Relaxed structures: amorphous Co50Fe21Ti17Nb12

A learned potential made each cell by melting and quenching, and DFT then relaxed it at 0 K.

A cell of the glass, with its volume free (50 Co, 21 Fe, 12 Nb and 17 Ti atoms), relaxed in r2SCAN:
100
Lattice="10.8548 0 0 0 10.8548 0 0 0 10.8548" pbc="T T T"
Co 2.029 6.011 0.008
Ti 9.146 5.96 0.069
Co 9.937 8.602 0.424
Co 4.454 2.895 0.708
Nb 6.186 7.26 0.72
Ti 3.187 9.967 0.709
Ti 7.26 10.128 0.8
Co 6.794 2.121 0.888
Co 9.47 3.654 0.952
Nb 0.611 10.732 1.139
Ti 7.058 4.508 1.209
Co 0.569 4.687 1.315
Co 0.959 2.363 1.436
Ti 9.168 1.433 1.529
Fe 0.227 6.87 1.55
Fe 4.952 0.611 1.573
Ti 3.146 7.196 2.024
Co 5.002 9.074 1.964
Fe 2.878 4.153 2.099
Co 5.062 5.27 2.054
Ti 8.476 7.557 2.336
Fe 2.797 1.488 2.523
Co 0.931 8.743 2.495
Co 9.301 9.961 2.531
Co 6.996 0.843 2.917
Fe 9.409 5.22 2.927
Co 8.078 3.106 2.999
Nb 5.191 2.901 3.141
Fe 6.924 9.427 3.344
Co 2.64 10.014 3.29
Co 0.385 0.728 3.399
Co 6.178 7.055 3.392
Fe 1.434 5.481 3.529
Nb 0.089 3.142 3.586
Co 10.377 7.456 3.871
Fe 6.788 4.821 4.03
Fe 4.078 5.748 4.087
Ti 4.808 10.805 4.094
Co 4.379 8.308 4.163
Co 2.979 3.521 4.42
Nb 8.886 0.944 4.454
Ti 2.016 7.715 4.718
Co 8.598 8.867 4.855
Ti 0.201 9.799 4.909
Co 6.875 2.515 5.054
Nb 2.065 1.293 5.241
Co 10.669 5.523 5.153
Co 8.95 3.71 5.251
Nb 8.3 6.362 5.273
Co 4.524 1.53 5.685
Fe 5.08 3.954 5.652
Co 6.785 0.241 5.766
Nb 6.254 8.681 5.842
Co 1.017 3.674 5.905
Co 5.678 6.209 5.916
Co 3.083 9.87 5.9
Co 10.597 1.635 6.057
Ti 2.777 5.509 6.244
Fe 10.26 7.664 6.421
Co 3.913 7.692 6.548
Co 9.18 10.292 6.555
Co 3.262 3.17 6.915
Co 8.284 1.871 6.971
Fe 7.311 4.482 6.997
Co 1.555 8.16 7.063
Co 1.001 10.612 7.176
Co 0.529 5.674 7.344
Co 5.014 10.354 7.333
Co 9.938 3.707 7.358
Co 7.903 7.683 7.462
Nb 5.909 2.149 7.584
Fe 3.205 0.918 7.808
Fe 4.895 4.942 7.916
Ti 1.186 2.493 8.222
Co 9.123 5.881 8.215
Fe 9.91 0.946 8.287
Nb 7.325 10.211 8.371
Ti 5.535 7.562 8.539
Nb 10.112 9.119 8.537
Co 2.286 4.696 8.609
Co 2.949 6.895 8.639
Ti 3.067 9.341 8.653
Fe 3.825 2.937 9.205
Ti 8.544 3.501 9.404
Fe 6.981 5.657 9.368
Ti 0.453 6.923 9.351
Fe 1.15 10.847 9.494
Co 7.755 1.346 9.739
Co 6.124 3.428 9.728
Co 0.017 4.48 9.678
Ti 5.142 0.828 9.947
Fe 8.061 8.093 9.891
Co 5.496 9.393 10.165
Fe 10.708 2.006 10.317
Fe 9.341 10.651 10.412
Nb 4.365 5.269 10.522
Co 2.664 1.361 10.679
Co 2.072 3.617 10.698
Co 3.835 7.781 10.659
Co 1.516 8.457 10.779

A cell of the glass, with its volume free (50 Co, 21 Fe, 12 Nb and 17 Ti atoms), relaxed in r2SCAN:
100
Lattice="10.845 0 0 0 10.845 0 0 0 10.845" pbc="T T T"
Co 0.055 2.26 0.096
Co 8.386 2.45 0.078
Co 1.238 4.501 0.062
Ti 9.369 0.039 0.231
Ti 10.009 6.331 0.356
Co 7.756 4.689 0.457
Fe 1.848 6.887 0.481
Nb 6.777 7.162 0.647
Co 2.81 9.028 0.965
Nb 1.143 0.321 1.307
Co 5.485 5.072 1.335
Co 5.23 9.236 1.368
Nb 6.614 0.656 1.504
Co 3.679 0.457 1.585
Fe 0.041 8.598 1.617
Fe 1.791 2.856 1.827
Nb 9.951 3.832 1.904
Ti 4.498 2.857 1.995
Co 7.883 9.195 1.97
Co 9.174 1.52 2.192
Co 7.163 2.922 2.238
Ti 2.747 5.204 2.183
Co 4.232 7.26 2.2
Co 0.403 5.98 2.446
Fe 8.857 7.047 2.432
Co 2.068 7.74 2.906
Co 9.746 10.26 2.934
Nb 7.434 5.187 3.173
Co 6.308 7.5 3.307
Co 6.195 9.915 3.489
Co 1.257 10.023 3.483
Fe 2.591 1.297 3.595
Fe 4.749 5.38 3.595
Co 5.066 1.204 3.736
Nb 3.826 9.528 3.692
Co 1.143 3.823 4.018
Ti 10.565 7.957 4.002
Nb 0.021 1.588 4.146
Fe 3.409 3.42 4.053
Ti 7.717 0.709 4.291
Fe 8.676 2.964 4.259
Co 8.208 8.955 4.345
Ti 5.989 3.313 4.64
Fe 1.736 6.163 4.618
Nb 10.06 5.197 4.651
Co 3.934 7.274 4.905
Fe 8.212 6.738 5.177
Co 1.817 8.536 5.31
Co 5.995 5.852 5.468
Ti 2.104 0.03 5.716
Ti 6.146 8.334 5.72
Nb 10.097 10.187 5.697
Co 5.449 10.648 5.679
Fe 1.766 2.623 6.047
Co 7.872 4.306 6.004
Nb 3.641 4.917 6.046
Nb 4.215 1.902 6.206
Co 10.244 3.248 6.325
Fe 0.028 7.206 6.42
Co 8.854 1.503 6.586
Co 1.15 4.909 6.652
Co 8.767 8.389 6.68
Co 6.62 1.9 6.755
Fe 7.498 10.403 6.793
Co 2.389 7.046 6.97
Co 0.324 1.018 7.149
Ti 3.76 9.15 7.122
Co 5.655 4.146 7.202
Fe 9.562 5.319 7.43
Co 7.2 6.187 7.429
Fe 4.802 6.899 7.664
Fe 1.078 9.289 7.72
Co 2.634 0.963 8.021
Fe 5.193 0.002 8.133
Co 3.119 3.355 8.104
Ti 7.893 3.589 8.44
Fe 9.475 10.214 8.454
Ti 0.775 3.213 8.564
Co 9.714 7.769 8.615
Ti 7.001 8.385 8.597
Co 5.116 2.39 8.743
Co 3.116 5.493 8.775
Nb 0.747 6.232 8.847
Co 9.617 1.827 8.874
Ti 7.314 0.957 9.153
Co 2.766 7.904 9.215
Co 0.716 0.476 9.43
Ti 5.73 5.209 9.446
Co 8.256 6.156 9.472
Co 4.848 8.856 9.736
Co 2.899 10.274 9.786
Co 9.781 4.203 9.945
Ti 0.582 8.943 10.143
Co 5.012 0.469 10.44
Ti 2.875 1.947 10.358
Fe 6.949 9.794 10.499
Fe 3.603 4.321 10.726
Co 8.871 8.437 10.715
Fe 6.028 2.91 10.796
Co 4.23 6.773 10.756

A cell of the glass, with its volume free (50 Co, 21 Fe, 12 Nb and 17 Ti atoms), relaxed in r2SCAN:
100
Lattice="10.8687 0 0 0 10.8687 0 0 0 10.8687" pbc="T T T"
Co 5.003 0.942 0.021
Co 2.129 8.065 0.048
Ti 0.867 0.152 0.187
Nb 9.308 1.735 0.309
Ti 4.87 3.518 0.441
Co 6.919 2.117 0.468
Ti 3.52 6.021 0.539
Fe 3.201 10.39 0.476
Co 2.898 2 0.843
Fe 7.664 4.183 1.024
Co 9.419 9.853 0.978
Co 5.558 9.831 1.078
Co 2.158 4.206 1.3
Nb 10.259 4.675 1.507
Co 5.579 7.52 1.64
Co 1.285 6.533 1.72
Co 0.836 9.123 1.75
Co 0.475 2.433 1.829
Co 7.763 6.421 1.845
Co 9.833 7.477 1.805
Fe 5.691 5.244 2.215
Ti 7.534 0.293 2.32
Co 4.741 0.978 2.401
Nb 3.498 8.621 2.359
Co 7.629 8.724 2.357
Fe 10.47 0.421 2.58
Co 3.968 3.625 2.709
Fe 8.726 2.552 2.777
Fe 6.276 2.836 2.841
Ti 2.312 1.339 3.064
Co 3.641 6.118 3.192
Co 9.838 9.224 3.369
Ti 8.027 4.845 3.547
Co 5.603 9.538 3.477
Ti 1.596 4.532 3.621
Fe 10.348 6.082 3.804
Co 1.674 9.86 3.81
Ti 1.497 7.406 3.951
Ti 6.024 7.168 4.136
Fe 0.024 2.333 4.154
Co 8.477 7.324 4.167
Fe 6.163 0.755 4.41
Co 8.988 0.783 4.422
Co 5.545 4.704 4.557
Fe 7.792 9.551 4.636
Fe 3.839 10.657 4.656
Nb 4.3 2.55 4.927
Co 3.848 8.084 4.937
Fe 0.049 10.64 5.192
Co 10.095 4.259 5.269
Co 10.406 8.315 5.444
Nb 7.508 2.85 5.465
Co 1.774 3.391 5.618
Fe 1.945 1.068 5.723
Co 7.552 5.452 5.794
Nb 3.438 5.568 5.835
Co 0.989 6.206 6.062
Co 7.535 0.524 6.283
Nb 2.07 9.062 6.294
Ti 5.647 9.491 6.271
Fe 9.557 6.329 6.411
Co 7.681 7.919 6.41
Ti 10.227 1.962 6.532
Co 5.586 6.546 6.518
Fe 5.473 1.346 6.896
Ti 9.248 10.053 6.963
Co 5.912 3.993 7.084
Fe 3.473 0.162 7.389
Fe 3.61 3.15 7.43
Co 8.857 3.909 7.45
Fe 4.069 8.098 7.55
Nb 0.755 4.343 7.697
Fe 0.132 8.254 7.742
Co 1.63 2.081 7.883
Ti 0.808 10.775 8.189
Ti 7.622 5.935 8.291
Co 7.236 9.936 8.33
Nb 7.739 1.678 8.464
Co 6.176 7.855 8.51
Co 8.798 8.038 8.537
Co 10.27 6.11 8.611
Nb 2.2 6.773 8.601
Co 10.146 1.717 8.838
Ti 4.763 5.477 8.756
Co 5.159 2.406 9.049
Co 5.056 10.386 9.007
Co 2.581 9.418 9.11
Co 3.027 1.182 9.49
Fe 6.95 3.917 9.563
Co 2.981 4.016 9.562
Co 9.423 10.275 9.561
Co 9.456 4.01 9.732
Ti 4.559 8.217 10.237
Nb 0.887 2.968 10.274
Co 0.868 5.526 10.416
Ti 10.701 8.036 10.354
Co 8.892 6.095 10.603
Fe 7.244 10.747 10.582
Co 6.227 5.935 10.693
Nb 7.579 8.216 10.699

A cell of the glass, with its volume free (50 Co, 21 Fe, 12 Nb and 17 Ti atoms), relaxed in r2SCAN:
100
Lattice="10.8622 0 0 0 10.8622 0 0 0 10.8622" pbc="T T T"
Co 4.875 7.669 0.016
Nb 4.649 1.236 0.104
Co 9.254 3.053 0.125
Nb 6.782 9.343 0.064
Co 2.304 0.475 0.232
Co 4.764 3.783 0.207
Co 7.522 6.999 0.501
Nb 9.906 8.423 0.545
Nb 8.838 0.477 0.615
Co 1.009 6.68 0.885
Fe 2.476 2.897 1.019
Ti 7.849 4.659 1.113
Co 4.064 9.736 1.158
Co 6.8 2.17 1.314
Fe 1.484 9.592 1.494
Fe 3.118 7.381 1.6
Nb 0.131 4.302 1.656
Nb 5.215 5.717 2.015
Fe 6.077 10.822 1.996
Co 2.693 5.087 2.186
Co 9.618 6.507 2.195
Ti 0.395 1.338 2.279
Co 5.707 8.291 2.295
Co 8.943 2.554 2.438
Co 4.535 2.976 2.379
Fe 8.015 8.809 2.542
Ti 3.269 0.824 2.726
Co 10.112 9.78 2.68
Co 7.379 6.485 3.041
Co 6.69 3.845 3.127
Fe 8.163 0.34 3.163
Ti 0.721 7.702 3.182
Co 2.102 3.234 3.39
Fe 8.978 4.703 3.594
Nb 3.218 8.847 3.58
Co 5.927 1.525 3.75
Fe 1.139 10.416 3.863
Co 0.611 5.38 4.015
Co 10.646 3.079 4.136
Co 4.446 4.512 4.188
Co 2.828 6.262 4.195
Co 5.07 7.074 4.293
Co 10.048 0.785 4.513
Nb 5.559 9.813 4.551
Co 3.867 2.306 4.697
Fe 7.411 8.156 4.813
Nb 7.991 2.597 4.902
Ti 9.475 6.819 4.907
Fe 9.842 9.236 4.933
Co 3.264 0.023 5.088
Ti 6.686 5.455 5.107
Fe 1.289 1.735 5.299
Fe 7.699 0.015 5.508
Ti 2.433 4.141 5.841
Fe 10.309 4.485 5.939
Co 3.525 8.191 5.945
Co 5.486 1.009 6.049
Co 4.187 5.81 6.282
Ti 1.405 6.922 6.263
Ti 1.416 10.004 6.359
Co 9.849 2.193 6.526
Ti 5.358 3.323 6.555
Co 5.847 7.736 6.562
Fe 3.12 1.596 6.891
Co 8.204 8.772 6.927
Co 7.981 4.149 6.954
Fe 8.288 6.518 7.048
Co 4.113 10.056 7.143
Ti 9.567 10.761 7.071
Co 10.523 8.284 7.3
Fe 7.472 1.709 7.454
Co 0.951 3.524 7.552
Fe 6.158 5.558 7.717
Ti 6.398 10.135 7.758
Fe 0.753 1.296 7.878
Co 10.346 5.76 7.885
Co 2.231 5.466 8.143
Co 2.178 8.723 8.104
Co 4.917 1.356 8.395
Nb 4.108 7.243 8.418
Co 4.363 4.4 8.543
Ti 9.652 3.547 8.638
Co 2.623 0.199 8.826
Fe 6.749 7.683 8.894
Co 9.202 1.25 9.106
Ti 2.807 2.834 9.221
Co 9.096 7.603 9.156
Co 8.555 9.824 9.157
Fe 8.04 5.454 9.292
Ti 0.832 7.12 9.345
Nb 6.677 3.177 9.487
Co 4.515 9.775 9.547
Nb 0.258 10.02 9.485
Co 6.826 0.665 9.824
Co 0.821 4.447 9.963
Fe 5.768 5.68 10.171
Ti 0.478 1.952 10.349
Co 2.522 8.618 10.492
Ti 3.037 5.503 10.625
Co 9.845 5.788 10.669
